Relaxed structures from a DFT study of CH3CH2C(O)CHCHCHCH adsorbed on Ru(0001)

They can include metastable forms and reference structures, such as a clean host or a free molecule. Learned potentials proposed many of the starting structures, and made any amorphous part.

A slab (C7H9ORu64), relaxed in rev-vdW-DF2 with the first 32 atoms held:
81
Lattice="10.8425 0 0 -5.4212 9.3898 0 0 0 25" pbc="T T F"
Ru 0 1.565 6
Ru 2.711 1.565 6
Ru 5.421 1.565 6
Ru 8.132 1.565 6
Ru -1.355 3.912 6
Ru 1.355 3.912 6
Ru 4.066 3.912 6
Ru 6.777 3.912 6
Ru -2.711 6.26 6
Ru 0 6.26 6
Ru 2.711 6.26 6
Ru 5.421 6.26 6
Ru -4.066 8.607 6
Ru -1.355 8.607 6
Ru 1.355 8.607 6
Ru 4.066 8.607 6
Ru 1.355 0.783 8.138
Ru 4.066 0.783 8.138
Ru 6.777 0.783 8.138
Ru 9.487 0.783 8.138
Ru 0 3.13 8.138
Ru 2.711 3.13 8.138
Ru 5.421 3.13 8.138
Ru 8.132 3.13 8.138
Ru -1.355 5.477 8.138
Ru 1.355 5.477 8.138
Ru 4.066 5.477 8.138
Ru 6.777 5.477 8.138
Ru -2.711 7.825 8.138
Ru 0 7.825 8.138
Ru 2.711 7.825 8.138
Ru 5.421 7.825 8.138
Ru -2.719 6.256 10.233
Ru 0.007 1.559 10.281
Ru 2.719 1.559 10.27
Ru 5.426 1.562 10.275
Ru 8.14 1.553 10.271
Ru -1.343 3.909 10.26
Ru 1.364 3.912 10.267
Ru 4.076 3.907 10.269
Ru 6.777 3.919 10.269
Ru 0.003 6.258 10.264
Ru 2.715 6.255 10.276
Ru 5.427 6.257 10.261
Ru -4.061 8.601 10.275
Ru -1.357 8.605 10.272
Ru 1.361 8.603 10.275
Ru 4.071 8.613 10.274
Ru 1.381 0.779 12.322
Ru 4.047 0.787 12.325
Ru 0.058 3.123 12.329
Ru 2.713 3.127 12.325
Ru 5.391 3.159 12.321
Ru 1.382 5.497 12.327
Ru 4.086 5.474 12.329
Ru 0.026 7.821 12.316
Ru 2.714 7.771 12.316
Ru 5.398 7.825 12.32
Ru 6.746 0.754 12.367
Ru 9.516 0.781 12.368
Ru 8.113 3.113 12.362
Ru -1.311 5.476 12.37
Ru 6.727 5.466 12.403
Ru -2.695 7.861 12.373
C -2.807 6.156 13.835
H 6.526 0.198 14.2
H -2.911 7.226 14.258
O 9.305 1.096 14.42
C -1.641 3.995 14.417
C 8.046 3.143 14.535
C -1.736 5.439 14.486
C 8.153 1.709 14.555
H -0.672 3.552 14.704
H 7.12 3.595 14.891
C 6.993 0.868 15.03
H 5.35 2.308 15.113
H -1.021 5.975 15.119
H 7.443 0.065 15.639
C 5.849 1.562 15.753
H 5.083 0.824 16.034
H 6.204 2.059 16.668

A slab (C7H9ORu64), relaxed in rev-vdW-DF2 with the first 32 atoms held:
81
Lattice="10.8425 0 0 -5.4212 9.3898 0 0 0 25" pbc="T T F"
Ru 0 1.565 6
Ru 2.711 1.565 6
Ru 5.421 1.565 6
Ru 8.132 1.565 6
Ru -1.355 3.912 6
Ru 1.355 3.912 6
Ru 4.066 3.912 6
Ru 6.777 3.912 6
Ru -2.711 6.26 6
Ru 0 6.26 6
Ru 2.711 6.26 6
Ru 5.421 6.26 6
Ru -4.066 8.607 6
Ru -1.355 8.607 6
Ru 1.355 8.607 6
Ru 4.066 8.607 6
Ru 1.355 0.783 8.138
Ru 4.066 0.783 8.138
Ru 6.777 0.783 8.138
Ru 9.487 0.783 8.138
Ru 0 3.13 8.138
Ru 2.711 3.13 8.138
Ru 5.421 3.13 8.138
Ru 8.132 3.13 8.138
Ru -1.355 5.477 8.138
Ru 1.355 5.477 8.138
Ru 4.066 5.477 8.138
Ru 6.777 5.477 8.138
Ru -2.711 7.825 8.138
Ru 0 7.825 8.138
Ru 2.711 7.825 8.138
Ru 5.421 7.825 8.138
Ru 0.012 1.566 10.236
Ru 2.717 1.56 10.273
Ru 5.422 1.554 10.294
Ru 8.149 1.565 10.274
Ru -1.35 3.903 10.263
Ru 1.362 3.911 10.271
Ru 4.07 3.906 10.273
Ru 6.784 3.908 10.273
Ru 2.714 6.243 10.269
Ru -2.708 6.251 10.268
Ru 0.012 6.254 10.272
Ru 5.43 6.256 10.261
Ru -4.056 8.613 10.262
Ru -1.352 8.602 10.279
Ru 1.357 8.609 10.263
Ru 4.081 8.613 10.266
Ru 1.347 0.789 12.321
Ru 4.032 0.758 12.334
Ru -0.014 3.113 12.329
Ru 2.673 3.102 12.325
Ru 5.406 3.081 12.347
Ru 8.168 3.148 12.32
Ru 1.31 5.444 12.329
Ru -1.336 5.474 12.32
Ru -2.7 7.841 12.316
Ru -0.033 7.803 12.326
Ru 5.455 7.845 12.334
Ru 6.772 0.792 12.357
Ru 9.459 0.791 12.414
Ru 4.045 5.45 12.371
Ru 6.793 5.477 12.351
Ru 2.681 7.822 12.376
C 2.924 9.386 13.95
C 4.162 7.219 14.213
H 5.523 2.826 14.309
H 5.18 7.744 14.277
H 7.518 0.596 14.428
O 6.55 5.545 14.402
C 3.034 8.073 14.517
C 5.366 5.022 14.596
C 4.168 5.808 14.558
H 3.282 5.395 15.049
C 5.317 3.608 15.123
H 2.275 7.706 15.218
H 4.304 3.364 15.476
H 7.394 3.518 15.755
C 6.395 3.332 16.172
H 6.338 2.287 16.509
H 6.262 3.988 17.046

A slab (C7H9ORu64), relaxed in rev-vdW-DF2 with the first 32 atoms held:
81
Lattice="10.8425 0 0 -5.4212 9.3898 0 0 0 25" pbc="T T F"
Ru 0 1.565 6
Ru 2.711 1.565 6
Ru 5.421 1.565 6
Ru 8.132 1.565 6
Ru -1.355 3.912 6
Ru 1.355 3.912 6
Ru 4.066 3.912 6
Ru 6.777 3.912 6
Ru -2.711 6.26 6
Ru 0 6.26 6
Ru 2.711 6.26 6
Ru 5.421 6.26 6
Ru -4.066 8.607 6
Ru -1.355 8.607 6
Ru 1.355 8.607 6
Ru 4.066 8.607 6
Ru 1.355 0.783 8.138
Ru 4.066 0.783 8.138
Ru 6.777 0.783 8.138
Ru 9.487 0.783 8.138
Ru 0 3.13 8.138
Ru 2.711 3.13 8.138
Ru 5.421 3.13 8.138
Ru 8.132 3.13 8.138
Ru -1.355 5.477 8.138
Ru 1.355 5.477 8.138
Ru 4.066 5.477 8.138
Ru 6.777 5.477 8.138
Ru -2.711 7.825 8.138
Ru 0 7.825 8.138
Ru 2.711 7.825 8.138
Ru 5.421 7.825 8.138
Ru 4.074 8.601 10.207
Ru -0.004 1.555 10.277
Ru 2.709 1.556 10.279
Ru 5.421 1.562 10.278
Ru 8.137 1.558 10.276
Ru -1.354 3.909 10.252
Ru 1.378 3.912 10.262
Ru 4.076 3.901 10.275
Ru 6.795 3.903 10.285
Ru 5.429 6.24 10.256
Ru -2.71 6.256 10.269
Ru 0.01 6.258 10.261
Ru 2.706 6.261 10.271
Ru -4.06 8.613 10.27
Ru -1.346 8.611 10.27
Ru 1.366 8.609 10.284
Ru 4.072 0.769 12.337
Ru 6.724 0.79 12.343
Ru 2.738 3.143 12.32
Ru 5.416 3.14 12.325
Ru -0.037 3.183 12.313
Ru 4.062 5.427 12.317
Ru -1.352 5.53 12.309
Ru 1.366 5.486 12.32
Ru 6.774 5.476 12.327
Ru -2.68 7.829 12.322
Ru 0.004 7.832 12.328
Ru 5.473 7.773 12.342
Ru 8.201 3.15 12.385
Ru 2.684 7.784 12.36
Ru 1.363 0.8 12.477
Ru 9.458 0.805 12.477
C 4.117 8.563 13.749
O -1.185 3.069 14.072
H 3.19 8.031 14.218
C 9.841 1.713 14.41
C 0.459 1.366 14.497
C 5.347 8.308 14.456
C 0.884 0.014 14.603
H 7.104 0.799 14.756
H 1.108 2.141 14.925
H 5.434 7.452 15.134
H -3.596 9.183 15.113
H 7.216 2.531 15.186
C 7.503 1.518 15.505
C 9.013 1.377 15.652
H 9.269 0.365 15.997
H 9.362 2.075 16.437
H 6.991 1.3 16.454

A slab (C7H9ORu64), relaxed in rev-vdW-DF2 with the first 32 atoms held:
81
Lattice="10.8425 0 0 -5.4212 9.3898 0 0 0 25" pbc="T T F"
Ru 0 1.565 6
Ru 2.711 1.565 6
Ru 5.421 1.565 6
Ru 8.132 1.565 6
Ru -1.355 3.912 6
Ru 1.355 3.912 6
Ru 4.066 3.912 6
Ru 6.777 3.912 6
Ru -2.711 6.26 6
Ru 0 6.26 6
Ru 2.711 6.26 6
Ru 5.421 6.26 6
Ru -4.066 8.607 6
Ru -1.355 8.607 6
Ru 1.355 8.607 6
Ru 4.066 8.607 6
Ru 1.355 0.783 8.138
Ru 4.066 0.783 8.138
Ru 6.777 0.783 8.138
Ru 9.487 0.783 8.138
Ru 0 3.13 8.138
Ru 2.711 3.13 8.138
Ru 5.421 3.13 8.138
Ru 8.132 3.13 8.138
Ru -1.355 5.477 8.138
Ru 1.355 5.477 8.138
Ru 4.066 5.477 8.138
Ru 6.777 5.477 8.138
Ru -2.711 7.825 8.138
Ru 0 7.825 8.138
Ru 2.711 7.825 8.138
Ru 5.421 7.825 8.138
Ru 0.013 6.253 10.241
Ru 0.004 1.554 10.275
Ru 2.719 1.558 10.278
Ru 5.424 1.561 10.265
Ru 8.138 1.562 10.27
Ru -1.346 3.909 10.285
Ru 1.356 3.905 10.26
Ru 4.075 3.909 10.268
Ru 6.782 3.909 10.265
Ru -2.697 6.249 10.278
Ru 2.712 6.245 10.281
Ru 5.431 6.258 10.271
Ru -4.059 8.6 10.271
Ru -1.351 8.605 10.26
Ru 1.357 8.613 10.258
Ru 4.079 8.61 10.268
Ru 1.386 0.778 12.322
Ru 4.043 0.786 12.322
Ru 0.037 3.097 12.317
Ru 2.708 3.143 12.328
Ru 5.406 3.142 12.317
Ru 8.129 3.167 12.334
Ru 4.061 5.46 12.327
Ru 6.778 5.488 12.327
Ru -2.734 7.842 12.327
Ru 2.761 7.788 12.332
Ru 5.438 7.798 12.32
Ru 6.767 0.821 12.392
Ru 9.499 0.769 12.359
Ru 1.409 5.42 12.406
Ru -1.39 5.469 12.37
Ru -0.021 7.836 12.387
C 0.17 6.202 13.843
C 1.422 8.331 14.211
H -0.684 5.575 14.285
H 2.443 7.814 14.277
O 9.188 0.722 14.406
H 8.32 3.31 14.467
C 0.29 7.477 14.499
C 6.817 0.351 14.571
C 7.977 1.178 14.634
H 5.907 0.722 15.048
H 5.794 3.042 14.961
C 7.91 2.571 15.222
H -0.472 7.819 15.21
C 6.573 3.066 15.746
H 8.691 2.603 16.004
H 6.658 4.109 16.08
H 6.224 2.462 16.597

A slab (C7H9ORu64), relaxed in rev-vdW-DF2 with the first 32 atoms held:
81
Lattice="10.8425 0 0 -5.4212 9.3898 0 0 0 25" pbc="T T F"
Ru 0 1.565 6
Ru 2.711 1.565 6
Ru 5.421 1.565 6
Ru 8.132 1.565 6
Ru -1.355 3.912 6
Ru 1.355 3.912 6
Ru 4.066 3.912 6
Ru 6.777 3.912 6
Ru -2.711 6.26 6
Ru 0 6.26 6
Ru 2.711 6.26 6
Ru 5.421 6.26 6
Ru -4.066 8.607 6
Ru -1.355 8.607 6
Ru 1.355 8.607 6
Ru 4.066 8.607 6
Ru 1.355 0.783 8.138
Ru 4.066 0.783 8.138
Ru 6.777 0.783 8.138
Ru 9.487 0.783 8.138
Ru 0 3.13 8.138
Ru 2.711 3.13 8.138
Ru 5.421 3.13 8.138
Ru 8.132 3.13 8.138
Ru -1.355 5.477 8.138
Ru 1.355 5.477 8.138
Ru 4.066 5.477 8.138
Ru 6.777 5.477 8.138
Ru -2.711 7.825 8.138
Ru 0 7.825 8.138
Ru 2.711 7.825 8.138
Ru 5.421 7.825 8.138
Ru 5.43 1.55 10.239
Ru 0.004 1.565 10.272
Ru 2.725 1.561 10.274
Ru 8.134 1.558 10.265
Ru -1.348 3.913 10.262
Ru 1.363 3.907 10.272
Ru 4.082 3.898 10.264
Ru 6.778 3.899 10.268
Ru -2.702 6.261 10.28
Ru 0.002 6.256 10.265
Ru 2.711 6.264 10.262
Ru 5.435 6.264 10.258
Ru -4.065 8.606 10.273
Ru -1.353 8.606 10.276
Ru 1.372 8.603 10.277
Ru 4.067 8.599 10.279
Ru 1.357 0.786 12.327
Ru 4.077 0.789 12.321
Ru 6.765 0.823 12.323
Ru 9.501 0.8 12.327
Ru -0.034 3.11 12.325
Ru 8.165 3.109 12.327
Ru -1.369 5.478 12.321
Ru -2.706 7.841 12.333
Ru -0.037 7.844 12.314
Ru 5.45 7.867 12.325
Ru 2.69 3.098 12.354
Ru 5.455 3.14 12.411
Ru 1.325 5.473 12.374
Ru 4.107 5.493 12.352
Ru 6.819 5.478 12.358
Ru 2.708 7.83 12.384
C 5.367 4.52 13.928
C 2.884 4.657 14.21
H 2.785 3.526 14.315
H 6.326 4.914 14.384
C 4.213 5.148 14.495
O 2.491 7.64 14.472
C 1.658 5.375 14.563
C 1.614 6.781 14.866
H 0.868 4.78 15.031
H 0.162 9.24 14.997
H 4.322 6.013 15.158
H -0.425 6.814 15.49
C 0.533 7.258 15.816
C 0.425 8.769 15.959
H 1.376 9.209 16.291
H -0.359 9.029 16.684
H 0.752 6.791 16.796
